Relaxed point defects in Sr7MgBe13As14 (P3)

Each is one defect in a periodic cell, named by the atoms that it adds and removes. Nearby atoms may have rearranged, and its site needn't be the most stable one. Unless it was free, the lattice is the bulk crystal's, which may come from another functional.

Mg in place of one As atom (As27Be26Mg3Sr14, charge +3), loosely relaxed in r2SCAN:
70
Lattice="10.5374 0 0 5.2687 9.1256 0 0 0 14.2391" pbc="T T T"
As 6.724 1.315 2.032
As 3.026 2.597 1.997
As 6.029 5.145 2.046
As 12.762 6.536 2.05
As 9.038 7.866 2.034
As 9.793 3.991 2.062
Be 4.482 0.876 2.74
Be 3.777 4.606 2.662
Be 7.577 3.393 2.78
Be 10.461 6.143 2.767
Be 7.054 7.124 2.783
Be 13.127 8.669 2.778
Be 11.508 2.821 2.868
Mg 4.495 6.913 3.505
Mg 10.662 0.335 3.644
Be 6.715 1.324 4.358
Be 3.079 2.664 4.35
Be 9.77 4.021 4.402
Be 6.164 5.095 4.444
Be 12.592 6.549 4.435
Be 9.056 7.885 4.369
As 4.525 0.909 5.029
As 11.384 2.397 5.028
As 3.799 4.802 5.01
As 6.806 7.35 5
As 13.518 8.677 4.995
As 7.571 3.436 5.057
As 10.478 6.135 5.068
Sr 2.266 0.474 7.091
Sr 9.042 1.753 7.116
Sr 4.522 6.946 7.149
Sr 5.282 3.053 7.173
Sr 12.052 4.416 7.203
Sr 8.288 5.648 7.19
Sr 11.27 8.287 7.172
As 0.01 0.019 9.02
As 6.781 1.319 9.192
As 3.018 2.627 9.191
As 9.792 3.919 9.193
As 6.032 5.219 9.201
As 12.803 6.548 9.199
As 9.026 7.84 9.184
Be 4.521 0.874 9.805
Be 11.321 2.203 9.787
Be 7.553 3.465 9.816
Be 3.789 4.794 9.816
Be 10.551 6.095 9.814
Be 6.805 7.376 9.788
Be 13.544 8.702 9.786
Mg 10.536 0.031 11.491
Be 6.715 1.325 11.52
Be 3.019 2.694 11.521
Be 9.767 3.979 11.52
Be 6.044 5.2 11.531
Be 12.749 6.535 11.525
Be 9.058 7.84 11.511
As 4.484 0.902 12.131
As 7.536 3.458 12.148
As 3.792 4.83 12.144
As 10.535 6.105 12.133
As 11.34 2.35 12.173
As 6.876 7.298 12.17
As 13.405 8.687 12.173
Sr 5.275 3.054 14.121
Sr 4.516 6.957 14.14
Sr 2.262 0.454 14.152
Sr 9.013 1.765 14.188
Sr 12.06 4.408 14.166
Sr 8.314 5.636 14.173
Sr 11.239 8.275 14.17

Mg in place of one As atom (As27Be26Mg3Sr14, charge +5), loosely relaxed in r2SCAN:
70
Lattice="10.5374 0 0 5.2687 9.1256 0 0 0 14.2391" pbc="T T T"
As 10.491 0.011 1.967
As 6.032 5.239 2.03
As 6.742 1.36 2.059
As 3.017 2.625 2.077
As 8.992 7.867 2.093
As 9.772 4.013 2.169
As 12.702 6.587 2.172
Be 10.438 6.218 2.372
Be 11.316 2.056 2.634
Be 4.577 0.902 2.744
Be 3.943 4.746 2.679
Be 6.745 7.36 2.705
Be 7.389 3.478 2.759
Be 13.495 8.843 2.771
Mg 12.042 4.41 3.568
Be 8.661 8.258 4.238
Be 9.466 3.349 4.269
Be 6.15 5.209 4.309
Be 13.395 6.73 4.29
Be 6.663 1.288 4.36
Be 3.129 2.577 4.402
Mg 5.266 9.109 4.476
As 4.484 0.889 5.085
As 11.312 2.379 5.126
As 7.426 3.401 5.08
As 3.79 4.831 5.058
As 6.92 7.24 5.11
As 13.372 8.715 5.153
Sr 2.27 0.408 7.235
Sr 8.973 1.781 7.24
Sr 4.483 6.951 7.233
Sr 5.229 3.037 7.252
Sr 8.217 5.583 7.316
Sr 11.255 8.3 7.323
Sr 12.093 4.33 7.39
As 10.51 0.01 9.064
As 6.742 1.307 9.244
As 5.99 5.201 9.235
As 9.004 7.795 9.239
As 3.003 2.591 9.256
As 9.776 3.911 9.251
As 12.771 6.529 9.253
Be 11.293 2.178 9.84
Be 6.759 7.358 9.836
Be 13.52 8.692 9.84
Be 4.501 0.845 9.864
Be 7.511 3.458 9.863
Be 3.761 4.769 9.871
Be 10.527 6.072 9.881
Mg 10.517 0.041 11.534
Be 6.693 1.334 11.567
Be 3.006 2.711 11.575
Be 9.759 4.003 11.582
Be 6.036 5.215 11.563
Be 12.728 6.55 11.583
Be 9.049 7.85 11.572
As 4.469 0.923 12.158
As 11.325 2.368 12.189
As 7.512 3.478 12.155
As 3.785 4.841 12.163
As 10.522 6.125 12.2
As 6.862 7.31 12.177
As 13.382 8.695 12.191
Sr 12.084 4.408 14.143
Sr 2.23 0.465 14.151
Sr 8.989 1.773 14.173
Sr 5.267 3.072 14.158
Sr 8.27 5.635 14.153
Sr 4.508 6.971 14.158
Sr 11.223 8.345 14.178

Mg in place of one As atom (As27Be26Mg3Sr14, charge -1), loosely relaxed in r2SCAN:
70
Lattice="10.5374 0 0 5.2687 9.1256 0 0 0 14.2391" pbc="T T T"
Sr 12.001 4.485 0.038
Sr 8.236 5.662 0.081
Sr 11.147 8.346 0.134
As 10.39 0.067 1.885
As 5.883 5.183 2.015
As 6.79 1.477 2.062
As 2.911 2.794 2.053
As 9.78 4.011 2.14
As 12.715 6.657 2.15
Be 6.418 7.335 2.442
Mg 8.827 8.134 2.493
Be 4.555 1.331 2.603
Be 11.261 2.258 2.697
Be 7.558 3.547 2.703
Be 3.643 4.892 2.696
Be 13.437 8.812 2.686
Be 10.531 6.137 2.986
Be 3.07 2.628 4.334
Be 6.108 5.105 4.331
Be 6.762 1.24 4.367
Be 9.843 3.876 4.445
Be 12.827 6.434 4.448
Mg 5.339 9.069 4.365
Be 9.361 7.477 4.713
As 7.07 7.189 4.786
As 4.559 0.672 4.862
As 7.565 3.391 5.019
As 3.865 4.731 5.017
As 11.422 2.258 5.057
As 13.448 8.611 5.065
As 10.699 5.884 5.264
Sr 2.356 0.361 7.035
Sr 5.286 2.94 7.038
Sr 9.052 1.724 7.089
Sr 8.311 5.569 7.146
Sr 4.553 6.888 7.066
Sr 12.161 4.269 7.229
Sr 11.294 8.207 7.161
As 5.295 9.086 9.015
As 6.787 1.268 9.179
As 3.06 2.531 9.191
As 9.81 3.864 9.204
As 6.025 5.146 9.159
As 12.821 6.484 9.214
As 9.04 7.764 9.192
Be 4.545 0.803 9.818
Be 11.343 2.146 9.79
Be 7.549 3.417 9.823
Be 3.809 4.725 9.822
Be 10.561 6.038 9.843
Be 6.793 7.311 9.808
Be 13.533 8.648 9.811
Mg 10.489 0.052 11.53
Be 6.674 1.345 11.525
Be 2.987 2.709 11.533
Be 9.736 4.021 11.538
Be 6.003 5.221 11.521
Be 12.7 6.553 11.548
Be 9.012 7.851 11.544
As 4.451 0.906 12.131
As 7.484 3.498 12.142
As 3.753 4.838 12.142
As 11.315 2.403 12.163
As 10.484 6.145 12.183
As 6.839 7.299 12.161
As 13.323 8.704 12.198
Sr 2.21 0.543 14.225
Sr 8.966 1.855 14.21
Sr 5.196 3.021 14.194
Sr 4.429 6.969 14.209

Mg in place of one As atom (As27Be26Mg3Sr14, charge -3), relaxed in r2SCAN:
70
Lattice="10.5374 0 0 5.2687 9.1256 0 0 0 14.2391" pbc="T T T"
Sr 12.039 4.416 0.003
Sr 2.29 0.39 0.092
Sr 8.307 5.609 0.111
Sr 11.194 8.243 0.138
As 15.69 9.114 1.902
As 2.954 2.681 2.05
As 5.97 5.078 2.044
As 6.802 1.368 2.063
As 9.851 3.801 2.06
As 12.914 6.529 2.075
Be 10.738 5.857 2.541
Be 6.491 7.268 2.509
Be 4.569 1.107 2.572
Be 11.299 2.109 2.647
Mg 9.008 7.761 2.552
Be 7.598 3.442 2.687
Be 3.769 4.757 2.678
Be 13.509 8.717 2.657
Mg 10.533 0.007 4.398
Be 6.702 1.327 4.388
Be 3.034 2.691 4.371
Be 9.787 3.986 4.36
Be 6.051 5.192 4.359
Be 12.754 6.525 4.382
As 10.524 6.125 4.918
As 6.926 7.277 4.89
As 4.481 0.882 4.961
As 11.354 2.348 5.025
As 7.532 3.465 5.01
As 3.801 4.812 5.013
As 13.367 8.674 5.049
Be 9.066 7.84 5.175
Sr 2.324 0.434 7.105
Sr 9.014 1.762 7.082
Sr 5.283 3.043 7.075
Sr 12.061 4.392 7.086
Sr 8.319 5.672 7.121
Sr 4.512 6.948 7.065
Sr 11.208 8.261 7.165
As 5.272 9.122 9.042
As 6.781 1.324 9.189
As 3.033 2.634 9.18
As 9.814 3.903 9.178
As 6.022 5.223 9.171
As 12.804 6.522 9.193
As 9.034 7.809 9.258
Be 4.526 0.874 9.816
Be 11.327 2.195 9.79
Be 7.548 3.466 9.803
Be 3.782 4.781 9.804
Be 10.559 6.057 9.827
Be 6.79 7.345 9.814
Be 13.523 8.687 9.8
Mg 10.536 0.001 11.547
Be 6.698 1.293 11.538
Be 3.015 2.665 11.527
Be 9.774 3.971 11.536
Be 6.042 5.179 11.524
Be 12.738 6.504 11.533
Be 9.059 7.811 11.559
As 4.47 0.871 12.139
As 7.517 3.448 12.13
As 3.787 4.79 12.13
As 11.348 2.34 12.171
As 10.527 6.085 12.156
As 6.888 7.253 12.179
As 13.36 8.643 12.176
Sr 8.992 1.75 14.201
Sr 5.253 2.986 14.21
Sr 4.554 6.918 14.198

Mg in place of one As atom (As27Be26Mg3Sr14, charge +2, atomic moments summing to 0.3 μB), loosely relaxed in r2SCAN:
70
Lattice="10.5374 0 0 5.2687 9.1256 0 0 0 14.2391" pbc="T T T"
As 6.728 1.299 2.038
As 3.025 2.594 2.003
As 9.027 7.854 2.042
As 9.801 3.986 2.062
As 6.042 5.138 2.058
As 12.771 6.534 2.062
Be 3.775 4.613 2.649
Be 4.476 0.864 2.73
Be 7.571 3.385 2.756
Be 10.457 6.131 2.762
Be 7.057 7.073 2.809
Be 13.136 8.664 2.776
Be 11.515 2.836 2.872
Mg 10.685 0.332 3.549
Mg 4.502 6.921 3.518
Be 3.072 2.671 4.349
Be 6.716 1.321 4.355
Be 9.782 4.016 4.397
Be 6.183 5.11 4.44
Be 12.592 6.56 4.431
Be 9.049 7.884 4.372
As 4.517 0.912 5.021
As 11.37 2.368 5.012
As 7.577 3.439 5.045
As 3.807 4.812 5.006
As 6.811 7.365 5.019
As 13.508 8.68 4.994
As 10.479 6.136 5.061
Sr 2.276 0.475 7.099
Sr 9.044 1.752 7.114
Sr 5.281 3.047 7.163
Sr 12.055 4.405 7.192
Sr 8.282 5.644 7.188
Sr 4.513 6.957 7.156
Sr 11.27 8.295 7.168
As 10.545 0.019 9.039
As 6.774 1.32 9.179
As 3.015 2.63 9.182
As 9.788 3.92 9.18
As 6.025 5.219 9.191
As 12.795 6.548 9.19
As 9.026 7.842 9.178
Be 4.518 0.881 9.81
Be 11.318 2.205 9.792
Be 7.545 3.466 9.811
Be 3.782 4.795 9.82
Be 10.546 6.097 9.807
Be 6.804 7.374 9.795
Be 13.533 8.704 9.8
Mg 10.529 0.03 11.543
Be 6.702 1.314 11.524
Be 3.02 2.715 11.527
Be 9.775 3.982 11.516
Be 6.053 5.193 11.531
Be 12.751 6.539 11.528
Be 9.057 7.836 11.514
As 4.468 0.903 12.132
As 7.541 3.448 12.131
As 3.804 4.848 12.143
As 10.535 6.106 12.127
As 11.346 2.372 12.158
As 6.888 7.276 12.164
As 13.371 8.68 12.162
Sr 5.273 3.05 14.124
Sr 2.236 0.447 14.187
Sr 9.033 1.763 14.209
Sr 12.084 4.426 14.16
Sr 8.316 5.61 14.172
Sr 4.543 7.014 14.209
Sr 11.217 8.286 14.173

Mg in place of one As atom (As27Be26Mg3Sr14, charge +4, atomic moments summing to 0.3 μB), loosely relaxed in r2SCAN:
70
Lattice="10.5374 0 0 5.2687 9.1256 0 0 0 14.2391" pbc="T T T"
As 10.49 0.011 1.959
As 6.032 5.24 2.038
As 6.737 1.352 2.067
As 2.999 2.646 2.093
As 9.769 3.986 2.141
As 12.734 6.578 2.135
As 8.991 7.874 2.097
Be 10.441 6.22 2.508
Be 11.296 2.074 2.65
Be 3.913 4.782 2.68
Be 6.754 7.362 2.71
Be 4.555 0.914 2.75
Be 7.424 3.476 2.756
Be 13.493 8.81 2.763
Mg 11.98 4.471 3.677
Be 9.501 3.447 4.293
Be 6.129 5.199 4.324
Be 13.277 6.721 4.31
Be 8.708 8.207 4.256
Be 6.675 1.298 4.373
Be 3.112 2.585 4.417
Mg 5.267 9.088 4.458
As 4.49 0.895 5.087
As 11.316 2.331 5.116
As 7.438 3.417 5.08
As 3.799 4.839 5.051
As 6.904 7.234 5.105
As 13.378 8.723 5.143
Sr 2.275 0.411 7.213
Sr 8.975 1.774 7.218
Sr 5.237 3.039 7.229
Sr 4.493 6.951 7.214
Sr 12.086 4.348 7.34
Sr 8.252 5.589 7.273
Sr 11.251 8.268 7.276
As 10.52 0.01 9.063
As 6.743 1.296 9.224
As 3.007 2.598 9.24
As 9.78 3.908 9.241
As 6.006 5.202 9.221
As 12.778 6.527 9.24
As 9.013 7.796 9.23
Be 11.302 2.185 9.837
Be 6.775 7.355 9.835
Be 13.523 8.688 9.836
Be 4.507 0.846 9.855
Be 7.516 3.454 9.854
Be 3.771 4.771 9.859
Be 10.534 6.069 9.874
Mg 10.519 0.039 11.538
Be 6.69 1.329 11.555
Be 3.003 2.708 11.567
Be 9.753 3.999 11.573
Be 6.033 5.212 11.555
Be 12.727 6.543 11.573
Be 9.049 7.846 11.566
As 4.469 0.918 12.158
As 11.326 2.373 12.191
As 7.507 3.477 12.154
As 3.779 4.835 12.158
As 10.521 6.119 12.192
As 6.868 7.304 12.182
As 13.376 8.689 12.188
Sr 2.237 0.476 14.168
Sr 8.989 1.769 14.18
Sr 5.26 3.069 14.174
Sr 12.061 4.416 14.176
Sr 8.284 5.643 14.182
Sr 4.507 6.96 14.164
Sr 11.225 8.32 14.201

Mg in place of one As atom (As27Be26Mg3Sr14, charge -2, atomic moments summing to 0.4 μB), relaxed in r2SCAN:
70
Lattice="10.5374 0 0 5.2687 9.1256 0 0 0 14.2391" pbc="T T T"
Sr 12.039 4.408 0.005
Sr 2.291 0.416 0.061
Sr 8.321 5.6 0.076
Sr 11.165 8.232 0.147
As 15.698 9.102 1.891
As 5.978 5.096 2.031
As 6.792 1.349 2.069
As 2.963 2.681 2.052
As 9.842 3.792 2.058
As 12.883 6.526 2.075
Be 6.448 7.267 2.521
Be 4.557 1.109 2.624
Be 11.307 2.116 2.644
Be 10.711 5.837 2.577
Mg 8.994 7.752 2.553
Be 7.596 3.44 2.687
Be 3.759 4.769 2.68
Be 13.5 8.703 2.666
Be 6.064 5.173 4.348
Mg 10.542 0.024 4.386
Be 6.714 1.329 4.387
Be 3.038 2.696 4.372
Be 9.79 3.988 4.358
Be 12.764 6.53 4.381
As 10.539 6.13 4.94
As 6.957 7.286 4.851
As 4.496 0.894 4.991
As 11.361 2.357 5.027
As 7.538 3.469 5.012
As 3.813 4.815 5.013
As 13.386 8.676 5.052
Be 9.098 7.86 5.15
Sr 2.318 0.449 7.108
Sr 9.015 1.773 7.081
Sr 5.285 3.055 7.082
Sr 12.069 4.397 7.091
Sr 8.321 5.67 7.122
Sr 4.526 6.941 7.066
Sr 11.236 8.261 7.165
As 10.534 0.001 9.031
As 6.773 1.322 9.188
As 3.026 2.629 9.181
As 9.806 3.909 9.178
As 6.026 5.221 9.163
As 12.806 6.523 9.187
As 9.032 7.817 9.241
Be 4.525 0.872 9.826
Be 11.322 2.193 9.797
Be 7.548 3.468 9.809
Be 3.787 4.783 9.805
Be 10.561 6.07 9.832
Be 6.798 7.349 9.814
Be 13.522 8.686 9.806
Be 6.695 1.288 11.538
Be 3.013 2.655 11.528
Be 9.771 3.966 11.535
Be 6.043 5.178 11.521
Be 12.736 6.499 11.532
Mg 15.797 9.118 11.537
Be 9.054 7.809 11.561
As 4.474 0.868 12.15
As 7.517 3.445 12.13
As 3.788 4.783 12.126
As 11.344 2.33 12.17
As 10.53 6.082 12.156
As 6.885 7.253 12.177
As 13.359 8.638 12.18
Sr 8.974 1.746 14.199
Sr 5.254 2.992 14.206
Sr 4.517 6.901 14.192

Be in place of one As atom (As27Be27Mg2Sr14, charge +1), relaxed in r2SCAN:
70
Lattice="10.5374 0 0 5.2687 9.1256 0 0 0 14.2391" pbc="T T T"
Sr 2.317 0.373 0.015
Sr 8.328 5.55 0.031
Sr 11.248 8.188 0.051
As 9.836 3.699 1.943
As 5.298 9.006 1.94
As 6.795 1.224 2.072
As 3.068 2.508 2.076
As 6.064 5.125 2.083
As 12.827 6.386 2.062
As 9.179 7.585 2.443
Be 10.684 5.656 2.645
Be 11.369 2.077 2.652
Be 7.577 3.37 2.697
Be 3.851 4.665 2.702
Be 13.542 8.615 2.685
Be 4.584 0.791 2.799
Be 6.82 7.252 2.802
Be 9.846 4.046 4.206
Be 13.06 6.582 4.258
Mg 10.473 0.069 4.426
Be 6.69 1.377 4.382
Be 2.994 2.777 4.397
Be 6.086 5.258 4.402
Be 10.088 6.445 4.487
Be 8.909 8.16 4.685
As 11.308 2.425 5.014
As 7.58 3.575 4.998
As 3.789 4.888 5.027
As 4.467 1.108 5.086
As 6.793 7.354 5.149
As 13.288 8.672 5.057
Sr 2.236 0.528 7.143
Sr 8.976 1.815 7.112
Sr 12.021 4.441 7.122
Sr 5.283 3.147 7.15
Sr 8.303 5.704 7.165
Sr 4.458 6.975 7.154
Sr 11.162 8.313 7.163
As 10.493 0.05 9.042
As 6.736 1.349 9.192
As 2.993 2.679 9.179
As 9.775 3.951 9.194
As 6.017 5.265 9.202
As 12.748 6.564 9.191
As 8.995 7.871 9.229
Be 4.497 0.913 9.833
Be 11.293 2.218 9.81
Be 7.523 3.5 9.824
Be 3.76 4.821 9.82
Be 10.523 6.112 9.849
Be 6.797 7.385 9.816
Be 13.495 8.722 9.806
Be 6.716 1.261 11.532
Be 3.034 2.63 11.523
Be 9.785 3.921 11.543
Be 6.066 5.141 11.535
Be 12.744 6.458 11.534
Mg 5.273 9.076 11.526
Be 9.078 7.782 11.554
As 7.547 3.407 12.143
As 3.811 4.753 12.13
As 4.505 0.842 12.168
As 11.368 2.279 12.165
As 10.547 6.036 12.18
As 6.908 7.227 12.201
As 13.379 8.594 12.176
Sr 9.015 1.645 14.162
Sr 5.292 2.996 14.22
Sr 12.108 4.298 14.204
Sr 4.54 6.852 14.196

Be in place of one As atom (As27Be27Mg2Sr14, charge +3), loosely relaxed in r2SCAN:
70
Lattice="10.5374 0 0 5.2687 9.1256 0 0 0 14.2391" pbc="T T T"
As 6.766 1.291 2.024
As 3.021 2.552 2.047
As 9.795 3.882 2.069
As 6.004 5.21 2.052
As 12.754 6.503 2.061
As 8.997 7.882 2.056
Be 4.62 0.894 2.691
Be 11.42 2.43 2.827
Be 7.541 3.439 2.753
Be 3.824 4.887 2.816
Be 10.579 5.974 2.807
Be 6.977 7.155 2.841
Be 2.375 0.48 2.927
Be 12.968 8.564 2.861
Mg 10.451 0.004 3.913
Be 6.666 1.342 4.364
Be 2.964 2.738 4.435
Be 9.71 3.947 4.411
Be 6.009 5.175 4.403
Be 12.71 6.487 4.417
Be 9.042 7.755 4.448
As 4.411 0.876 4.981
As 11.298 2.297 5.047
As 7.475 3.456 5.027
As 6.827 7.311 5.046
As 13.369 8.67 4.997
As 3.754 4.811 5.051
As 10.505 6.067 5.056
Sr 2.245 0.449 7.119
Sr 8.968 1.743 7.095
Sr 4.466 6.942 7.118
Sr 5.232 3.035 7.154
Sr 12.03 4.375 7.195
Sr 8.259 5.615 7.181
Sr 11.22 8.259 7.181
As 10.494 0.004 9.007
As 6.735 1.301 9.187
As 2.978 2.605 9.195
As 9.749 3.895 9.19
As 5.984 5.207 9.193
As 12.766 6.529 9.203
As 8.985 7.817 9.192
Be 4.483 0.859 9.802
Be 11.275 2.18 9.773
Be 7.508 3.453 9.804
Be 3.747 4.778 9.816
Be 10.513 6.069 9.816
Be 6.761 7.353 9.781
Be 13.506 8.686 9.787
Mg 10.508 0.001 11.487
Be 6.695 1.309 11.514
Be 3.003 2.68 11.516
Be 9.743 3.966 11.51
Be 6.015 5.179 11.522
Be 12.726 6.51 11.526
Be 9.041 7.815 11.512
As 4.479 0.888 12.132
As 7.514 3.446 12.138
As 10.511 6.083 12.144
As 11.316 2.332 12.161
As 3.771 4.812 12.157
As 6.857 7.265 12.178
As 13.373 8.665 12.182
Sr 2.272 0.447 14.06
Sr 5.266 3.036 14.139
Sr 8.986 1.763 14.152
Sr 12.037 4.39 14.185
Sr 8.285 5.6 14.197
Sr 4.484 6.931 14.183
Sr 11.225 8.253 14.167

Be in place of one As atom (As27Be27Mg2Sr14, charge -1), relaxed in r2SCAN:
70
Lattice="10.5374 0 0 5.2687 9.1256 0 0 0 14.2391" pbc="T T T"
Sr 5.177 2.966 0.007
Sr 2.212 0.418 0.078
Sr 11.986 4.369 0.069
Sr 8.227 5.602 0.103
Sr 10.981 8.204 0.288
As 15.633 9.106 1.866
As 5.872 5.129 2.016
As 6.662 1.282 2.123
As 2.906 2.615 2.101
As 9.707 3.861 2.103
As 12.708 6.515 2.128
Be 6.571 7.314 2.379
Be 8.749 7.754 2.392
Be 11.214 2.184 2.66
Be 7.464 3.422 2.696
Be 3.654 4.755 2.706
Be 13.449 8.681 2.697
Be 4.329 0.729 2.766
Be 10.341 6.127 2.763
Be 6.218 5.187 4.303
Be 9.53 7.9 4.33
Mg 5.42 9.09 4.341
Be 6.839 1.33 4.435
Be 3.159 2.666 4.401
Be 9.907 3.981 4.411
Be 12.887 6.482 4.441
As 7.259 7.298 4.622
As 11.457 2.315 5.046
As 7.656 3.468 5.026
As 3.948 4.812 5.037
As 4.668 0.924 5.109
As 10.716 6.073 5.115
As 13.522 8.648 5.088
Sr 2.376 0.44 7.068
Sr 9.082 1.767 7.098
Sr 5.356 3.051 7.131
Sr 8.356 5.657 7.081
Sr 4.57 6.933 7.109
Sr 12.151 4.353 7.159
Sr 11.32 8.256 7.166
As 0.048 0.002 9.038
As 6.802 1.301 9.21
As 3.059 2.591 9.201
As 9.82 3.914 9.194
As 6.07 5.214 9.182
As 12.833 6.514 9.217
As 9.063 7.81 9.2
Be 11.345 2.184 9.825
Be 7.58 3.457 9.837
Be 3.82 4.762 9.839
Be 6.832 7.359 9.838
Be 13.518 8.672 9.844
Be 4.553 0.849 9.85
Be 10.575 6.066 9.858
Be 5.984 5.17 11.546
Be 6.634 1.278 11.554
Be 2.954 2.636 11.551
Be 9.71 3.96 11.55
Be 12.673 6.488 11.565
Be 8.994 7.793 11.556
Mg 15.717 9.113 11.554
As 4.417 0.841 12.179
As 11.278 2.322 12.194
As 7.455 3.441 12.154
As 3.729 4.768 12.153
As 10.467 6.076 12.193
As 6.823 7.249 12.189
As 13.267 8.63 12.226
Sr 8.881 1.749 14.229
Sr 4.397 6.901 14.214

Be in place of one As atom (As27Be27Mg2Sr14, charge -3), loosely relaxed in r2SCAN:
70
Lattice="10.5374 0 0 5.2687 9.1256 0 0 0 14.2391" pbc="T T T"
Sr 5.266 3.042 0.023
Sr 2.239 0.436 0.106
Sr 9.049 1.725 0.117
Sr 12.06 4.364 0.06
Sr 8.291 5.628 0.063
Sr 4.532 6.971 0.116
Sr 11.272 8.263 0.068
Be 15.792 9.121 1.767
As 6.734 1.31 2.096
As 3.028 2.639 2.093
As 9.772 3.94 2.107
As 6.042 5.185 2.1
As 12.778 6.487 2.115
As 9.069 7.821 2.11
Be 11.246 2.062 2.495
Be 6.694 7.464 2.503
Be 13.689 8.693 2.487
Be 4.525 0.889 2.685
Be 7.521 3.454 2.687
Be 3.802 4.764 2.696
Be 10.551 6.071 2.714
Mg 10.518 0.002 4.096
Be 6.714 1.267 4.415
Be 2.981 2.68 4.408
Be 9.802 3.945 4.416
Be 6.063 5.208 4.415
Be 12.738 6.552 4.423
Be 9.021 7.796 4.42
As 4.477 0.882 5.037
As 7.528 3.442 5.041
As 3.79 4.808 5.043
As 11.337 2.303 5.061
As 10.528 6.084 5.068
As 6.862 7.291 5.073
As 13.4 8.665 5.076
Sr 2.245 0.438 7.061
Sr 9.043 1.726 7.058
Sr 5.259 3.036 7.089
Sr 12.056 4.373 7.115
Sr 8.29 5.62 7.121
Sr 4.511 6.968 7.066
Sr 11.243 8.254 7.122
As 15.797 9.123 9.079
As 6.759 1.304 9.177
As 3.012 2.605 9.178
As 9.777 3.905 9.189
As 6.01 5.197 9.179
As 12.783 6.514 9.193
As 9.023 7.817 9.191
Be 4.522 0.864 9.841
Be 11.312 2.188 9.824
Be 7.53 3.453 9.838
Be 3.773 4.763 9.837
Be 10.543 6.07 9.839
Be 6.802 7.345 9.83
Be 13.517 8.677 9.833
Be 6.699 1.293 11.542
Be 3.021 2.695 11.539
Be 9.775 3.964 11.541
Be 6.054 5.173 11.54
Be 12.751 6.514 11.545
Be 9.058 7.817 11.543
Mg 10.533 0.007 11.626
As 4.481 0.886 12.164
As 11.356 2.365 12.158
As 7.537 3.437 12.158
As 3.803 4.816 12.162
As 10.537 6.088 12.176
As 6.905 7.247 12.164
As 13.358 8.652 12.161

Be in place of one As atom (As27Be27Mg2Sr14, charge +2, atomic moments summing to 0.4 μB), loosely relaxed in r2SCAN:
70
Lattice="10.5374 0 0 5.2687 9.1256 0 0 0 14.2391" pbc="T T T"
Sr 2.273 0.374 0.012
Sr 8.321 5.547 0.01
Sr 11.253 8.188 0.032
As 9.81 3.745 1.994
As 5.26 9.028 1.952
As 6.777 1.241 2.066
As 3.04 2.551 2.071
As 6.023 5.116 2.058
As 12.748 6.418 2.149
As 9.073 7.651 2.283
Be 11.344 2.119 2.664
Be 7.56 3.368 2.699
Be 3.805 4.692 2.707
Be 10.568 5.753 2.748
Be 6.735 7.243 2.683
Be 13.527 8.646 2.699
Be 4.581 0.928 2.768
Be 9.685 4.088 4.27
Be 9.157 6.362 4.297
Be 13.306 6.647 4.259
Mg 0.07 0.061 4.422
Be 6.766 1.36 4.368
Be 2.997 2.817 4.384
Be 6.088 5.147 4.354
Be 8.877 8.437 4.391
As 11.325 2.456 5.021
As 7.55 3.495 5.021
As 4.528 1.136 5.077
As 3.853 4.882 5.052
As 6.997 7.247 5.075
As 13.432 8.689 5.091
Sr 9.036 1.794 7.124
Sr 2.288 0.503 7.17
Sr 5.326 3.128 7.196
Sr 12.1 4.377 7.195
Sr 4.517 6.954 7.183
Sr 11.23 8.298 7.167
Sr 8.297 5.604 7.275
As 10.552 0.031 9.053
As 6.778 1.311 9.183
As 3.043 2.643 9.205
As 9.828 3.915 9.218
As 6.046 5.233 9.23
As 12.796 6.547 9.188
As 9.044 7.834 9.213
Be 4.546 0.878 9.835
Be 11.343 2.191 9.832
Be 7.563 3.457 9.842
Be 3.796 4.796 9.842
Be 6.828 7.371 9.832
Be 13.537 8.699 9.8
Be 10.573 6.087 9.854
Be 6.712 1.246 11.53
Be 3.033 2.629 11.549
Be 12.747 6.463 11.541
Mg 5.277 9.085 11.534
Be 9.786 3.918 11.561
Be 6.062 5.14 11.562
Be 9.073 7.769 11.56
As 7.538 3.395 12.144
As 3.801 4.757 12.147
As 4.498 0.831 12.162
As 11.367 2.287 12.188
As 10.548 6.036 12.179
As 6.897 7.232 12.2
As 13.395 8.602 12.167
Sr 9.007 1.668 14.176
Sr 5.286 2.999 14.202
Sr 12.091 4.318 14.235
Sr 4.505 6.868 14.213

Be in place of one As atom (As27Be27Mg2Sr14, charge -2, atomic moments summing to 0.4 μB), relaxed in r2SCAN:
70
Lattice="10.5374 0 0 5.2687 9.1256 0 0 0 14.2391" pbc="T T T"
Sr 5.262 3.04 0.02
Sr 2.229 0.439 0.116
Sr 9.04 1.721 0.11
Sr 12.058 4.367 0.053
Sr 8.288 5.626 0.057
Sr 4.523 6.97 0.115
Sr 11.26 8.258 0.055
Be 15.79 9.122 1.84
As 6.727 1.304 2.083
As 3.027 2.639 2.085
As 9.768 3.94 2.094
As 6.041 5.177 2.084
As 12.77 6.487 2.099
As 9.062 7.82 2.1
Be 11.267 2.099 2.526
Be 6.727 7.434 2.548
Be 13.642 8.687 2.505
Be 4.519 0.885 2.687
Be 7.522 3.446 2.687
Be 3.799 4.764 2.693
Be 10.546 6.072 2.707
Mg 10.538 0.004 4.146
Be 6.713 1.28 4.401
Be 2.993 2.682 4.403
Be 9.791 3.954 4.407
Be 6.054 5.201 4.405
Be 12.741 6.538 4.409
Be 9.033 7.803 4.412
As 4.486 0.884 5.037
As 11.338 2.314 5.04
As 7.527 3.448 5.033
As 3.791 4.807 5.038
As 13.408 8.665 5.039
As 10.533 6.087 5.061
As 6.867 7.286 5.056
Sr 2.264 0.444 7.065
Sr 9.026 1.738 7.055
Sr 5.263 3.041 7.095
Sr 12.059 4.372 7.117
Sr 8.294 5.618 7.119
Sr 4.51 6.949 7.067
Sr 11.255 8.258 7.114
As 15.799 9.124 9.052
As 6.762 1.304 9.188
As 3.015 2.606 9.191
As 9.783 3.901 9.193
As 6.019 5.201 9.189
As 12.791 6.516 9.195
As 9.027 7.816 9.194
Be 4.52 0.86 9.844
Be 11.313 2.186 9.82
Be 7.538 3.452 9.841
Be 3.782 4.769 9.844
Be 10.548 6.068 9.838
Be 6.803 7.347 9.827
Be 13.525 8.678 9.826
Be 6.699 1.3 11.546
Be 3.017 2.686 11.545
Be 9.768 3.96 11.543
Be 6.047 5.177 11.548
Be 12.746 6.513 11.546
Be 9.054 7.82 11.544
Mg 10.531 0.006 11.568
As 4.476 0.885 12.172
As 11.347 2.344 12.174
As 7.534 3.439 12.168
As 3.797 4.817 12.171
As 10.533 6.087 12.172
As 6.89 7.263 12.184
As 13.371 8.656 12.176
